Relaxed surfaces of Ta3C2 (P-3m1)

Miller indices refer to the conventional cell with roughly a = 3.1 Å, c = 30.2 Å. A slab's termination, or an adsorbate's site, needn't be the most stable one. Unless it was free, the lattice is the bulk crystal's, which may come from another functional.

A (01-17) slab (40 C and 60 Ta atoms), relaxed in r2SCAN:
100
Lattice="3.1261 0 0 -1.563 35.617 0 0 0 24.6912" pbc="T T F"
C 0 35.605 7.498
Ta 1.563 10.488 7.638
C 0 11.93 7.553
C 1.563 23.973 7.566
Ta 1.563 34.162 7.576
C 1.563 3.165 7.658
C 0 15.115 7.718
Ta 0 22.477 7.73
C 1.563 29.997 7.738
Ta 0 1.61 7.76
C 1.563 6.337 7.76
Ta 1.563 13.557 7.82
C 0 18.294 7.819
Ta 0 4.726 7.916
Ta 0 25.439 7.851
Ta 0 7.798 8.023
Ta 1.563 16.677 7.978
Ta 0 28.52 7.97
Ta 0 31.483 8.013
Ta 1.563 19.746 8.086
Ta 0 11.901 9.848
Ta 0 35.551 9.782
C 0 1.452 9.856
C 1.563 13.407 9.921
Ta 1.563 23.882 9.906
Ta 1.563 3.012 9.981
C 0 4.611 9.997
Ta 0 14.961 10.038
C 0 25.375 10
Ta 1.563 6.236 10.096
C 1.563 16.569 10.057
Ta 1.563 26.919 10.079
Ta 1.563 29.907 10.106
C 0 31.476 10.141
C 0 7.8 10.167
Ta 0 18.193 10.156
C 1.563 19.757 10.226
Ta 1.563 32.987 10.245
Ta 1.563 9.311 10.265
Ta 0 21.276 10.33
Ta 0 1.391 12.048
Ta 1.563 13.355 12.117
C 1.563 2.89 12.18
Ta 0 4.475 12.245
C 0 14.849 12.242
Ta 0 25.315 12.164
C 1.563 6.066 12.315
Ta 1.563 16.434 12.303
C 1.563 26.81 12.279
Ta 0 31.345 12.336
Ta 0 7.66 12.389
C 1.563 9.245 12.45
C 0 18.028 12.376
Ta 1.563 19.618 12.446
Ta 0 28.366 12.355
C 1.563 32.9 12.413
C 0 21.204 12.511
Ta 0 34.395 12.527
Ta 0 10.739 12.574
Ta 1.563 22.702 12.643
Ta 1.563 2.817 14.361
Ta 0 14.783 14.426
Ta 1.563 26.724 14.446
C 0 4.336 14.465
Ta 1.563 5.9 14.535
C 1.563 16.294 14.524
C 0 28.235 14.55
C 0 7.525 14.634
Ta 0 17.857 14.595
Ta 1.563 29.803 14.585
Ta 1.563 32.791 14.612
Ta 1.563 9.133 14.653
C 1.563 19.482 14.694
Ta 0 21.082 14.71
C 0 34.335 14.692
Ta 0 0.211 14.785
C 0 10.686 14.771
Ta 1.563 12.193 14.843
C 1.563 22.641 14.835
Ta 0 24.16 14.909
Ta 0 4.348 16.605
Ta 0 7.417 16.713
Ta 1.563 16.295 16.668
Ta 0 28.228 16.678
Ta 0 31.191 16.721
Ta 1.563 19.367 16.775
Ta 0 34.272 16.841
C 1.563 5.8 16.872
Ta 0 10.537 16.871
C 0 17.756 16.931
Ta 1.563 22.483 16.931
Ta 1.563 1.616 16.962
C 1.563 8.979 16.973
C 0 20.928 17.033
C 1.563 29.714 16.954
C 0 0.12 17.126
C 1.563 12.164 17.138
Ta 0 13.606 17.053
Ta 1.563 25.548 17.115
C 0 24.106 17.193
